Relaxed structures from a DFT study of the midpoint of the slip by 1/6[11-2] on (111) in a random fcc Al0.917Ag0.083 alloy

They can include metastable forms and reference structures, such as a clean host or a free molecule. Learned potentials proposed many of the starting structures, and made any amorphous part.

The alloy (Ag6Al66), relaxed in r2SCAN with the slip held at 50% of its length:
72
Lattice="8.5028 -4.9091 0 0 9.8182 0 -0.7086 0.4091 13.9945" pbc="T T T"
Al 6.382 -3.68 1.267
Al 2.114 -1.22 1.295
Ag 4.961 -1.229 1.317
Al 7.825 -1.239 1.289
Al 0.707 1.222 1.298
Al 3.534 1.224 1.316
Al 6.381 1.211 1.279
Al 2.14 3.67 1.309
Al 4.963 3.671 1.304
Al 7.792 3.676 1.289
Al 0.718 6.128 1.291
Al 3.538 6.135 1.29
Al 7.815 -2.866 3.617
Al 0.714 -0.407 3.618
Al 3.541 -0.422 3.615
Al 6.377 -0.409 3.618
Al 2.124 2.029 3.615
Al 4.967 2.047 3.619
Al 7.781 2.034 3.61
Al 0.699 4.498 3.608
Al 3.537 4.498 3.608
Al 6.386 4.498 3.598
Al 2.109 6.953 3.616
Ag 4.968 6.914 3.673
Al 3.536 -2.033 5.94
Al 6.378 -2.042 5.944
Al 2.127 0.407 5.938
Al 4.958 0.411 5.912
Al 7.789 0.412 5.924
Al 0.689 2.873 5.933
Ag 3.521 2.88 5.945
Al 6.379 2.881 5.917
Al 2.107 5.337 5.927
Al 7.796 5.314 5.93
Al 0.711 7.787 5.929
Al 4.962 5.309 5.959
Al 7.802 -1.228 8.248
Al 0.694 1.223 8.236
Al 2.123 3.703 8.245
Al 2.114 8.592 8.249
Al 6.376 -3.676 8.253
Al 4.944 -1.215 8.251
Al 3.537 1.22 8.257
Ag 6.379 1.224 8.255
Al 4.969 3.701 8.263
Al 7.791 3.696 8.254
Al 0.718 6.135 8.259
Al 3.54 6.149 8.258
Ag 2.124 2.062 10.529
Al 7.785 -2.856 10.564
Al 3.526 -0.426 10.572
Al 6.379 -0.422 10.56
Al 4.964 2.064 10.55
Al 7.809 2.05 10.581
Al 0.697 4.505 10.58
Al 3.554 4.494 10.575
Al 6.383 4.506 10.584
Al 2.124 6.954 10.579
Al 4.962 6.952 10.564
Al 0.706 9.4 10.567
Ag 4.978 0.43 12.808
Al 6.398 -2.057 12.875
Al 3.555 -2.041 12.902
Al 2.113 0.414 12.898
Al 7.799 0.399 12.892
Al 0.703 2.859 12.911
Al 3.538 2.866 12.923
Al 6.384 2.869 12.883
Al 2.128 5.319 12.9
Al 4.958 5.308 12.888
Al 7.801 5.309 12.892
Al 0.716 7.774 12.897

The alloy (Ag6Al66), relaxed in r2SCAN with the slip held at 50% of its length:
72
Lattice="8.5028 -4.9091 0 0 9.8182 0 0 -0.8182 13.9868" pbc="T T T"
Al 7.093 -4.102 1.222
Ag 5.673 -1.69 1.199
Al 2.818 -1.627 1.207
Al 1.426 0.829 1.207
Al 4.266 0.808 1.209
Al 7.075 0.813 1.211
Al 0.02 3.288 1.208
Al 2.854 3.266 1.2
Al 5.668 3.266 1.198
Al 8.493 3.268 1.209
Al 1.42 5.733 1.217
Al 4.249 5.716 1.217
Al 4.245 -1.638 3.585
Al 7.09 -1.63 3.598
Al 0.022 0.801 3.615
Al 2.849 0.8 3.596
Al 5.669 0.823 3.61
Al 8.486 0.804 3.609
Al 1.415 3.254 3.585
Al 4.257 3.274 3.587
Al 7.085 3.265 3.593
Al 2.819 5.71 3.613
Ag 5.663 5.736 3.644
Al 1.416 8.167 3.596
Al 7.09 -3.27 5.93
Al 2.835 -0.819 5.919
Al 5.665 -0.813 5.896
Al 1.401 1.639 5.919
Al 7.085 1.649 5.919
Al 0 4.086 5.912
Al 2.818 4.106 5.92
Al 5.67 4.088 5.946
Al 8.496 4.085 5.915
Al 1.418 6.551 5.913
Al 4.246 6.567 5.932
Ag 4.23 1.666 5.967
Al 5.656 -2.441 8.236
Al 1.401 -0.005 8.225
Al 4.249 -0.007 8.24
Al 0.009 2.455 8.233
Al 2.828 2.478 8.248
Al 8.497 2.469 8.241
Al 1.426 4.907 8.236
Al 4.248 4.921 8.241
Al 7.085 4.915 8.235
Al 2.822 7.366 8.233
Ag 7.087 -0.008 8.265
Al 5.681 2.476 8.262
Al 4.235 -1.658 10.549
Ag 2.837 0.832 10.526
Al 5.671 0.832 10.542
Al 8.494 -4.083 10.553
Al 7.092 -1.654 10.556
Al 1.408 3.284 10.572
Al 4.262 3.272 10.56
Al 7.09 3.279 10.573
Al 0.01 5.74 10.569
Al 2.826 5.729 10.556
Al 5.671 5.722 10.558
Al 1.418 8.172 10.563
Ag 5.684 -0.816 12.812
Al 7.097 -3.289 12.872
Al 2.831 -0.821 12.877
Al 1.408 1.642 12.882
Al 4.253 1.639 12.882
Al 7.088 1.631 12.867
Al 0.014 4.093 12.872
Al 2.839 4.104 12.882
Al 5.667 4.078 12.884
Al 8.502 4.093 12.883
Al 4.253 6.54 12.863
Al 1.435 6.553 12.887

The alloy (Ag6Al66), relaxed in r2SCAN with the slip held at 50% of its length:
72
Lattice="8.5028 -4.9091 0 0 9.8182 0 0.7086 0.4091 13.984" pbc="T T T"
Ag 5.673 -1.631 1.18
Al 8.521 -1.638 1.2
Al 1.42 0.812 1.188
Al 4.257 0.812 1.183
Al 7.089 0.814 1.199
Al 2.845 3.268 1.19
Al 5.667 3.264 1.213
Al 8.504 3.26 1.191
Al 1.42 5.716 1.198
Al 4.251 5.721 1.195
Al 7.087 5.728 1.178
Al 2.823 8.17 1.205
Al 8.51 -3.277 3.52
Al 4.247 -0.813 3.501
Al 7.087 -0.819 3.529
Al 2.823 1.62 3.485
Al 8.497 1.623 3.523
Al 5.67 1.652 3.531
Al 1.41 4.085 3.521
Al 4.246 4.082 3.539
Al 7.113 4.09 3.474
Al 2.823 6.526 3.534
Ag 5.667 6.52 3.525
Al 1.427 8.986 3.504
Al 4.956 -2.033 5.895
Al 7.81 -2.043 5.925
Al 0.708 0.413 5.895
Al 3.54 0.415 5.894
Al 6.379 0.396 5.903
Al 2.119 2.869 5.906
Al 7.788 2.88 5.876
Al 0.706 5.332 5.913
Al 3.51 5.335 5.945
Al 6.377 5.318 5.9
Al 2.115 7.785 5.903
Ag 4.946 2.869 5.965
Al 7.796 -3.674 8.228
Al 3.534 -1.221 8.21
Al 6.363 -1.225 8.237
Al 2.113 1.227 8.214
Al 4.952 1.216 8.247
Al 0.725 3.682 8.222
Al 3.541 3.692 8.245
Al 6.394 3.708 8.233
Al 2.127 6.141 8.237
Al 4.958 6.15 8.218
Al 0.706 8.609 8.217
Ag 7.78 1.22 8.268
Al 6.379 -2.871 10.549
Al 2.126 -0.418 10.537
Al 4.943 -0.434 10.547
Al 7.796 -0.423 10.549
Al 0.698 2.052 10.538
Al 6.38 2.065 10.53
Al 4.969 4.498 10.537
Al 3.538 6.957 10.537
Ag 3.545 2.052 10.554
Al 2.115 4.512 10.555
Al 7.802 4.505 10.554
Al 0.722 6.972 10.553
Ag 6.39 0.43 12.794
Al 7.808 -2.055 12.858
Al 4.964 -2.046 12.866
Al 0.702 0.405 12.862
Al 3.531 0.395 12.875
Al 2.118 2.865 12.874
Al 4.963 2.872 12.879
Al 7.798 2.859 12.862
Al 0.73 5.318 12.856
Al 3.549 5.329 12.861
Al 6.373 5.302 12.865
Al 2.145 7.773 12.866

The alloy (Ag6Al66), relaxed in r2SCAN with the slip held at 50% of its length:
72
Lattice="8.5028 -4.9091 0 0 9.8182 0 -0.7086 0.4091 13.9957" pbc="T T T"
Al 7.088 -4.092 1.179
Ag 5.673 -1.643 1.17
Al 1.417 0.812 1.175
Al 4.254 0.81 1.186
Al 7.091 0.806 1.174
Al 0.02 3.266 1.187
Al 2.848 3.265 1.178
Al 5.673 3.27 1.191
Al 1.423 5.72 1.182
Al 4.252 5.732 1.165
Al -0.007 8.173 1.178
Al 2.819 8.177 1.19
Al 1.421 -0.821 3.497
Al 4.246 -0.827 3.494
Al 7.08 -0.817 3.495
Al 0.02 1.634 3.511
Al 2.834 1.625 3.487
Al 5.679 1.633 3.491
Al 1.413 4.084 3.496
Al 4.248 4.09 3.484
Al 7.097 4.088 3.496
Al -0.009 6.532 3.491
Al 2.823 6.537 3.508
Ag 5.662 6.517 3.537
Al 4.227 -2.425 5.845
Al 7.082 -2.441 5.822
Al 2.811 0.002 5.805
Al 5.665 0.003 5.816
Al 1.407 2.46 5.83
Ag 4.266 2.463 5.803
Al 7.091 2.459 5.819
Al 0.007 4.903 5.791
Al 2.826 4.912 5.826
Al 5.671 4.925 5.835
Al 1.406 7.369 5.814
Al -0.008 9.816 5.824
Al 6.39 -3.678 8.208
Al 4.966 -1.234 8.233
Al 7.795 -1.214 8.197
Al 0.712 1.232 8.205
Al 3.536 1.223 8.206
Ag 6.343 1.238 8.24
Al 2.107 3.702 8.222
Al 4.954 3.701 8.221
Al 7.807 3.697 8.229
Al 0.703 6.14 8.204
Al 3.544 6.132 8.225
Al 2.133 8.585 8.195
Al 7.785 -2.851 10.524
Al 3.534 -0.43 10.528
Al 6.389 -0.42 10.548
Al 4.96 2.061 10.524
Al 7.806 2.053 10.546
Al 0.698 4.514 10.537
Al 3.546 4.495 10.545
Al 6.379 4.503 10.543
Al 4.964 6.948 10.539
Al 2.119 6.958 10.525
Al 0.711 9.403 10.535
Ag 2.124 2.05 10.553
Al 3.546 -2.044 12.846
Ag 4.968 0.428 12.808
Al 6.393 -2.058 12.858
Al 2.114 0.401 12.869
Al 7.814 0.406 12.855
Al 0.7 2.866 12.864
Al 3.547 2.869 12.882
Al 6.382 2.858 12.851
Al 2.133 5.329 12.851
Al 4.962 5.302 12.857
Al 7.789 5.316 12.851
Al 0.724 7.775 12.859

The alloy (Ag6Al66), relaxed in r2SCAN with the slip held at 50% of its length:
72
Lattice="8.5028 -4.9091 0 0 9.8182 0 0 -0.8182 13.9845" pbc="T T T"
Al 7.089 -4.091 1.167
Al 2.823 -1.647 1.178
Ag 5.665 -1.641 1.183
Al 1.421 0.814 1.164
Al 4.252 0.812 1.176
Al 7.091 0.812 1.177
Al 0.013 3.268 1.179
Al 2.848 3.263 1.17
Al 5.673 3.269 1.181
Al 8.5 3.261 1.172
Al 1.425 5.72 1.167
Al 4.254 5.728 1.155
Ag 5.666 -3.307 3.535
Al 1.422 -0.816 3.49
Al 4.245 -0.832 3.485
Al 7.082 -0.818 3.498
Al 0.017 1.635 3.501
Al 2.835 1.618 3.476
Al 5.678 1.636 3.482
Al 8.491 1.626 3.495
Al 1.41 4.086 3.48
Al 4.25 4.092 3.472
Al 7.098 4.094 3.482
Al 2.822 6.537 3.494
Al 7.088 -2.451 5.819
Al 4.248 -2.445 5.809
Al -0.001 0.005 5.816
Al 2.832 -0.003 5.817
Al 5.66 -0.002 5.787
Al 8.5 -0.001 5.792
Al 1.397 2.47 5.808
Ag 4.242 2.463 5.777
Al 7.083 2.479 5.794
Al 2.817 4.921 5.804
Al 5.67 4.902 5.833
Al 1.417 7.378 5.797
Al 7.077 -4.083 8.135
Al 2.823 -1.651 8.104
Al 5.656 -1.628 8.136
Al 1.401 0.834 8.137
Al 4.223 0.813 8.14
Ag 7.101 0.804 8.084
Al 0.005 3.274 8.135
Al 2.843 3.305 8.116
Al 8.49 3.283 8.137
Al 1.435 5.74 8.107
Al 4.261 5.74 8.119
Al 5.676 3.277 8.164
Al 8.481 -4.089 10.537
Al 7.078 -1.657 10.536
Al 4.244 -1.642 10.5
Al 5.692 0.841 10.484
Al 1.409 3.275 10.517
Al 4.256 3.274 10.511
Al 0.012 5.725 10.51
Al 2.838 5.726 10.506
Al 5.662 5.72 10.533
Al 1.424 8.172 10.514
Ag 2.821 0.828 10.555
Al 7.096 3.295 10.554
Al 7.091 -3.278 12.849
Ag 5.677 -0.784 12.816
Al 7.092 1.634 12.829
Al 0.02 4.079 12.836
Al 2.843 4.095 12.832
Al 5.666 4.082 12.845
Al 1.435 6.54 12.835
Al 4.254 6.55 12.831
Al 0 8.995 12.847
Al 2.828 -0.837 12.851
Al 1.406 1.636 12.855
Al 4.258 1.644 12.853

The alloy (Ag6Al66), relaxed in r2SCAN with the slip held at 50% of its length:
72
Lattice="8.5028 -4.9091 0 0 9.8182 0 0.7086 0.4091 13.9975" pbc="T T T"
Al 8.532 -1.639 1.149
Al 1.423 0.814 1.131
Al 4.249 5.729 1.148
Al 2.816 8.179 1.149
Ag 5.656 -1.647 1.173
Al 4.251 0.808 1.167
Al 7.094 0.804 1.16
Al 2.845 3.265 1.16
Al 5.678 3.271 1.172
Al 8.501 3.26 1.163
Al 1.424 5.723 1.15
Al 7.089 5.73 1.162
Al 8.525 -3.272 3.473
Al 4.244 -0.829 3.473
Al 7.086 -0.823 3.475
Al 2.833 1.62 3.467
Al 5.677 1.633 3.467
Al 8.492 1.624 3.481
Al 1.407 4.09 3.47
Al 4.247 4.093 3.461
Al 7.1 4.09 3.466
Al 2.818 6.538 3.478
Ag 5.665 6.512 3.543
Al 1.426 9.001 3.471
Al 7.091 -2.451 5.803
Al 2.837 0.004 5.799
Al 5.673 0.004 5.77
Al 8.5 -0.004 5.788
Al 1.394 2.459 5.805
Ag 4.238 2.477 5.779
Al 7.088 2.47 5.778
Al 2.809 4.923 5.794
Al 5.668 4.902 5.826
Al 8.496 4.904 5.787
Al 1.418 7.376 5.785
Al 4.244 7.382 5.809
Al 5.662 -1.621 8.11
Al 8.499 -1.636 8.122
Al 1.395 0.813 8.096
Al 4.257 0.813 8.106
Ag 7.1 0.825 8.122
Al 2.825 3.285 8.108
Al 5.673 3.286 8.14
Al 8.496 3.293 8.105
Al 1.432 5.727 8.104
Al 4.249 5.735 8.121
Al 7.08 5.729 8.119
Al 2.824 8.186 8.109
Al 8.502 -3.266 10.449
Al 4.236 -0.843 10.414
Ag 2.837 1.632 10.365
Al 8.526 1.664 10.43
Al 1.405 4.109 10.422
Al 2.828 6.544 10.424
Al 5.674 6.543 10.436
Al 1.416 9.001 10.436
Al 7.078 -0.823 10.465
Al 5.665 1.638 10.455
Al 4.259 4.084 10.453
Al 7.089 4.093 10.461
Al 4.962 -2.043 12.811
Al 3.529 0.415 12.8
Ag 6.38 0.425 12.825
Al 7.807 2.849 12.844
Al 2.128 2.859 12.803
Al 0.726 5.32 12.813
Al 3.548 5.328 12.825
Al 6.38 5.308 12.843
Al 2.137 7.776 12.818
Al 7.814 -2.057 12.851
Al 0.688 0.389 12.85
Al 4.972 2.879 12.875

The alloy (Ag6Al66), relaxed in r2SCAN with the slip held at 50% of its length:
72
Lattice="8.5029 -4.9091 0 0 9.8182 0 -0.7086 0.4091 13.9869" pbc="T T T"
Al 6.383 -3.685 1.307
Al 4.971 -1.231 1.288
Al 7.79 -1.248 1.305
Al 0.71 1.209 1.296
Al 3.543 1.246 1.297
Al 6.371 1.227 1.288
Al 2.112 3.68 1.297
Al 4.969 3.688 1.296
Al 7.804 3.688 1.294
Al 0.686 6.126 1.297
Al 3.548 6.125 1.282
Ag 2.17 8.56 1.305
Al 4.972 -2.869 3.607
Al 7.791 -2.864 3.61
Al 3.547 -0.413 3.628
Al 6.364 -0.406 3.609
Al 2.13 2.047 3.614
Al 4.945 2.034 3.604
Al 7.786 2.034 3.619
Al 0.709 4.511 3.609
Al 3.542 4.502 3.609
Al 6.381 4.495 3.624
Al 2.135 6.936 3.619
Ag 0.7 9.397 3.679
Al 6.373 -2.055 5.931
Al 2.153 0.412 5.942
Al 4.963 0.417 5.935
Al 7.79 0.423 5.919
Al 3.551 2.858 5.928
Al 6.361 2.862 5.922
Al 2.123 5.33 5.938
Al 4.953 5.318 5.918
Al 7.782 5.323 5.949
Al 0.721 7.758 5.935
Al 3.546 7.768 5.933
Ag 0.695 2.868 5.965
Al 7.776 -1.21 8.243
Ag 7.8 3.677 8.226
Al 6.352 6.137 8.229
Al 2.12 -1.209 8.255
Al 4.951 -1.218 8.251
Al 0.716 1.226 8.251
Al 3.547 1.239 8.258
Al 6.375 1.219 8.255
Al 2.138 3.694 8.266
Al 4.95 3.694 8.251
Al 0.703 6.129 8.258
Al 3.538 6.14 8.256
Ag 7.78 -2.83 10.525
Al 4.962 6.952 10.545
Al 0.706 -0.404 10.595
Al 3.527 -0.394 10.559
Al 6.371 -0.387 10.571
Al 2.126 2.045 10.572
Al 4.955 2.047 10.578
Al 7.798 2.043 10.579
Al 0.714 4.516 10.572
Al 3.551 4.503 10.576
Al 6.366 4.507 10.572
Al 2.121 6.953 10.561
Ag 3.538 -2.036 12.847
Al 7.79 -4.498 12.881
Al 6.373 -2.05 12.904
Al 2.13 0.414 12.907
Al 4.982 0.413 12.878
Al 7.811 0.401 12.906
Al 0.717 2.842 12.896
Al 3.556 2.857 12.895
Al 6.397 2.871 12.882
Al 2.129 5.291 12.877
Al 4.967 5.316 12.899
Al 0.701 7.773 12.894

The alloy (Ag6Al66), relaxed in r2SCAN with the slip held at 50% of its length:
72
Lattice="8.5029 -4.9091 0 0 9.8182 0 0 -0.8182 13.9946" pbc="T T T"
Al 7.094 -4.099 1.194
Ag 2.835 -1.639 1.181
Al 5.672 -1.633 1.208
Al 1.424 0.824 1.182
Al 4.251 0.831 1.203
Al 7.088 0.806 1.207
Al 0.003 3.254 1.189
Al 2.839 3.272 1.2
Al 5.675 3.271 1.209
Al 1.412 5.695 1.209
Al 4.247 5.724 1.231
Al 0.012 8.17 1.219
Al 4.242 -1.645 3.59
Al 7.084 -1.638 3.593
Al 0 0.823 3.569
Al 2.837 0.831 3.595
Al 5.664 0.812 3.595
Al 1.425 3.275 3.582
Al 4.257 3.263 3.6
Al 7.078 3.269 3.609
Al 0.007 5.718 3.6
Al 2.834 5.704 3.617
Al 5.679 5.724 3.604
Ag 1.391 8.177 3.685
Al 7.086 -3.285 5.918
Al 2.858 -0.812 5.92
Al 5.67 -0.817 5.913
Al 4.261 1.634 5.925
Al 7.074 1.625 5.911
Al 0.001 4.103 5.913
Al 2.832 4.103 5.928
Al 5.661 4.089 5.909
Al 8.485 4.097 5.942
Al 1.428 6.537 5.932
Al 4.253 6.542 5.928
Ag 1.404 1.646 5.964
Al 5.658 -2.446 8.235
Al 8.485 -2.441 8.247
Al 1.426 0.001 8.235
Al 4.256 0.011 8.243
Al 7.082 -0.009 8.234
Al 5.657 2.465 8.238
Al 1.413 4.902 8.244
Al 4.247 4.913 8.239
Al 7.064 4.911 8.23
Ag 0.002 7.36 8.237
Al 2.831 7.384 8.242
Al 2.845 2.465 8.257
Ag 8.5 -4.064 10.548
Al 2.83 5.728 10.548
Al 5.675 5.721 10.534
Al 4.244 -1.624 10.552
Al 7.079 -1.61 10.565
Al 2.835 0.816 10.554
Al 5.655 0.823 10.563
Al 1.419 3.294 10.56
Al 4.254 3.269 10.563
Al 7.07 3.279 10.576
Al 0 5.733 10.569
Al 1.416 8.185 10.58
Ag 4.283 6.518 12.82
Al 7.09 -3.268 12.885
Al 2.846 -0.823 12.878
Al 5.678 -0.804 12.876
Al 1.432 1.63 12.878
Al 4.247 1.633 12.874
Al 7.102 1.642 12.882
Al 0.006 4.099 12.885
Al 2.826 4.072 12.875
Al 5.666 4.083 12.894
Al 8.498 4.086 12.874
Al 1.417 6.545 12.875

The alloy (Ag6Al66), relaxed in r2SCAN with the slip held at 50% of its length:
72
Lattice="8.5029 -4.9091 0 0 9.8182 0 0.7086 0.4091 13.9976" pbc="T T T"
Al 5.668 -1.633 1.198
Al 8.504 -1.65 1.186
Al 1.426 0.813 1.179
Al 4.263 0.833 1.196
Al 7.086 0.81 1.195
Al 2.835 3.265 1.214
Al 5.68 3.268 1.183
Al 8.511 3.258 1.185
Al 1.405 5.7 1.197
Al 4.248 5.726 1.183
Al 7.083 5.718 1.174
Ag 2.849 8.187 1.173
Al 8.484 -3.275 3.468
Al 4.249 -0.818 3.532
Al 7.075 -0.817 3.517
Al 5.661 1.628 3.525
Al 8.493 1.622 3.53
Al 2.837 1.651 3.543
Al 1.42 4.087 3.54
Al 4.28 4.098 3.493
Al 7.092 4.072 3.499
Al 2.834 6.522 3.492
Al 5.676 6.537 3.5
Ag 1.402 9.005 3.518
Al 4.96 -2.052 5.907
Al 7.797 -2.056 5.89
Al 0.709 0.412 5.888
Al 3.573 0.41 5.929
Al 6.382 0.414 5.919
Al 4.96 2.865 5.907
Al 7.759 2.857 5.912
Al 0.699 5.338 5.921
Al 3.538 5.322 5.894
Al 6.374 5.316 5.882
Al 2.134 7.777 5.878
Ag 2.128 2.859 5.978
Al 7.781 -3.679 8.203
Al 3.532 -1.214 8.233
Al 6.371 -1.221 8.222
Al 2.127 1.22 8.237
Al 4.962 1.238 8.234
Al 7.787 1.214 8.239
Al 0.702 3.696 8.235
Al 3.558 3.699 8.247
Al 6.362 3.698 8.238
Al 2.127 6.14 8.221
Al 4.962 6.142 8.224
Ag 0.695 8.582 8.221
Al 6.384 -2.867 10.517
Al 4.948 -0.393 10.534
Al 7.795 -0.38 10.549
Al 3.538 2.045 10.544
Al 2.134 4.522 10.538
Al 3.537 6.952 10.54
Al 2.12 -0.411 10.573
Ag 0.696 2.068 10.564
Al 6.365 2.051 10.558
Al 4.968 4.503 10.556
Al 7.779 4.506 10.565
Al 0.713 6.955 10.555
Ag 4.991 -2.059 12.8
Al 7.795 -2.041 12.882
Al 0.707 0.4 12.876
Al 3.556 0.41 12.87
Al 6.392 0.42 12.865
Al 2.14 2.857 12.876
Al 4.954 2.856 12.872
Al 7.811 2.867 12.862
Al 0.714 5.327 12.873
Al 3.531 5.299 12.87
Al 6.37 5.305 12.877
Al 2.13 7.77 12.868

The alloy (Ag6Al66), relaxed in r2SCAN with the slip held at 50% of its length:
72
Lattice="8.5029 -4.9091 0 0 9.8182 0 -0.7086 0.4091 13.9847" pbc="T T T"
Ag 2.84 -1.636 1.173
Al 5.666 -1.638 1.202
Al 1.422 0.815 1.18
Al 4.266 0.823 1.178
Al 7.088 0.807 1.189
Al 0.001 3.256 1.186
Al 2.836 3.267 1.192
Al 5.68 3.269 1.184
Al 1.414 5.713 1.177
Al 4.25 5.724 1.189
Al 7.087 5.721 1.175
Al 0.003 8.173 1.18
Al 5.678 -3.276 3.495
Al 4.246 -0.818 3.51
Al 7.078 -0.823 3.509
Al -0.01 1.634 3.487
Al 2.854 1.633 3.49
Al 5.665 1.618 3.506
Al 1.424 4.1 3.485
Al 4.256 4.089 3.493
Al 7.085 4.085 3.512
Al 0 6.523 3.505
Al 2.837 6.538 3.492
Ag 1.384 9.01 3.525
Al 4.261 -2.453 5.808
Al 7.083 -2.458 5.83
Al 2.843 0.004 5.841
Al 5.669 -0.004 5.835
Al 4.256 2.444 5.827
Al 7.082 2.443 5.831
Ag 1.416 2.471 5.786
Al 0.002 4.917 5.824
Al 2.844 4.928 5.804
Al 5.645 4.911 5.787
Al 1.439 7.359 5.805
Al -0.031 9.809 5.856
Al 2.124 -1.213 8.205
Al 4.944 -1.229 8.222
Al 7.762 -1.218 8.225
Al 3.561 1.23 8.237
Al 6.357 1.219 8.234
Al 0.727 1.25 8.201
Al 2.12 3.704 8.204
Al 4.957 3.698 8.204
Al 0.705 6.133 8.206
Al 3.54 6.149 8.206
Al 6.369 6.132 8.177
Ag 7.799 3.662 8.257
Al 3.536 -0.401 10.532
Al 6.375 -0.388 10.537
Al 2.129 2.046 10.524
Al 7.796 2.047 10.549
Al 4.948 2.053 10.544
Al 0.705 4.525 10.533
Al 3.538 4.503 10.524
Al 6.357 4.515 10.547
Al 4.965 6.95 10.507
Al 2.121 6.954 10.522
Ag 7.792 -2.851 10.564
Al 0.715 -0.402 10.554
Ag 3.574 -2.061 12.806
Al 4.974 0.415 12.847
Al 6.392 2.869 12.845
Al 2.118 5.303 12.84
Al 0.71 7.776 12.843
Al 6.377 -2.044 12.869
Al 2.141 0.407 12.856
Al 7.802 0.412 12.861
Al 0.724 2.854 12.864
Al 3.539 2.861 12.851
Al 4.952 5.309 12.859
Al 7.79 5.309 12.859

The alloy (Ag6Al66), relaxed in r2SCAN with the slip held at 50% of its length:
72
Lattice="8.5029 -4.9091 0 0 9.8182 0 0 -0.8182 13.9959" pbc="T T T"
Al 7.086 -4.097 1.155
Ag 2.837 -1.644 1.177
Al 5.664 -1.635 1.182
Al 1.423 0.811 1.161
Al 4.264 0.829 1.157
Al 7.089 0.809 1.164
Al 0 3.257 1.169
Al 2.839 3.269 1.172
Al 5.68 3.274 1.169
Al 1.413 5.707 1.16
Al 4.251 5.725 1.168
Al 0.008 8.171 1.173
Al 5.682 -3.283 3.486
Al 8.497 -3.274 3.461
Ag 1.397 -0.815 3.535
Al 4.249 -0.82 3.496
Al 7.073 -0.82 3.492
Al 2.847 1.643 3.474
Al 5.659 1.624 3.483
Al 8.496 1.618 3.487
Al 1.42 4.1 3.479
Al 4.256 4.095 3.491
Al 7.089 4.084 3.492
Al 2.838 6.526 3.484
Al 8.49 -4.901 5.818
Al 4.255 -2.461 5.803
Al 7.089 -2.46 5.798
Al 2.857 -0.003 5.814
Al 5.669 0.007 5.818
Al 8.496 0.016 5.806
Al 4.256 2.449 5.807
Al 7.073 2.448 5.797
Ag 1.415 2.458 5.789
Al 2.828 4.923 5.819
Al 5.665 4.909 5.799
Al 1.421 7.348 5.795
Al 7.072 -4.076 8.121
Al 2.837 -1.645 8.109
Al 5.671 -1.639 8.117
Al 8.494 -1.61 8.121
Al 1.424 0.823 8.137
Al 4.253 0.81 8.148
Al 7.085 0.826 8.139
Al 2.828 3.272 8.137
Al 5.649 3.27 8.114
Al 1.405 5.733 8.146
Al 4.241 5.718 8.134
Ag 0.008 8.217 8.102
Ag 8.488 -4.099 10.539
Al 4.238 -1.6 10.498
Al 7.087 -1.628 10.517
Al 2.844 0.839 10.538
Al 5.67 0.831 10.529
Al 1.417 3.284 10.513
Al 4.257 3.278 10.518
Al 7.079 3.27 10.523
Al 2.824 5.738 10.52
Al 5.654 5.733 10.508
Al 1.416 8.186 10.527
Al 0.002 5.718 10.551
Al 2.845 -0.818 12.848
Al 5.681 -0.812 12.835
Al 4.251 1.631 12.845
Al 0.008 4.091 12.847
Al 2.826 4.072 12.832
Al 5.666 4.079 12.847
Ag 4.28 6.537 12.806
Al 1.419 6.551 12.848
Al 7.088 -3.27 12.858
Al 1.427 1.631 12.856
Al 7.102 1.638 12.852
Al 8.5 4.08 12.851

The alloy (Ag6Al66), relaxed in r2SCAN with the slip held at 50% of its length:
72
Lattice="8.5029 -4.9091 0 0 9.8182 0 0.7086 0.4091 13.9842" pbc="T T T"
Al 7.093 5.724 1.144
Al 5.674 -1.639 1.162
Al 8.502 -1.648 1.167
Al 1.42 0.81 1.174
Al 4.267 0.822 1.152
Al 7.094 0.809 1.159
Al 2.839 3.267 1.168
Al 5.679 3.266 1.166
Al 8.505 3.267 1.158
Al 1.409 5.71 1.156
Al 4.251 5.726 1.178
Ag 2.827 8.18 1.177
Al 8.494 -3.271 3.462
Al 4.25 -0.822 3.475
Al 7.073 -0.818 3.48
Al 2.853 1.64 3.466
Al 5.659 1.62 3.475
Al 8.492 1.618 3.485
Al 1.42 4.099 3.467
Al 4.259 4.094 3.479
Al 7.088 4.085 3.479
Al 2.836 6.529 3.482
Al 5.685 6.541 3.476
Ag 1.393 8.999 3.546
Al 7.083 -2.464 5.804
Al 2.865 0.002 5.794
Al 5.669 0.005 5.804
Al 8.498 0.015 5.786
Al 4.26 2.45 5.803
Ag 1.411 2.455 5.787
Al 7.064 2.451 5.787
Al 2.834 4.921 5.803
Al 5.661 4.905 5.787
Al 8.485 4.917 5.811
Al 1.428 7.355 5.791
Al 4.257 7.359 5.792
Al 5.657 -1.627 8.123
Al 8.494 -1.63 8.096
Al 1.43 0.82 8.094
Al 4.25 0.829 8.131
Al 7.081 0.819 8.103
Al 2.84 3.284 8.127
Al 5.653 3.284 8.124
Ag 8.516 3.281 8.073
Al 1.409 5.713 8.119
Al 4.243 5.73 8.112
Al 7.055 5.726 8.108
Al 2.839 8.195 8.103
Ag 8.505 -3.258 10.376
Al 4.243 -0.809 10.446
Al 7.087 -0.782 10.395
Al 2.831 1.642 10.447
Al 8.492 1.645 10.427
Al 5.663 1.651 10.437
Al 1.416 4.1 10.435
Al 4.249 4.093 10.446
Al 2.824 6.533 10.416
Al 5.668 6.546 10.44
Al 1.427 8.992 10.438
Al 7.075 4.105 10.465
Ag 4.983 -2.057 12.816
Al 7.805 -2.045 12.802
Al 0.694 0.416 12.81
Al 3.54 0.415 12.84
Al 6.399 0.409 12.806
Al 4.967 2.848 12.837
Al 7.809 2.863 12.818
Al 0.717 5.321 12.82
Al 3.543 5.31 12.821
Al 2.125 7.771 12.812
Al 2.146 2.865 12.856
Al 6.364 5.295 12.867
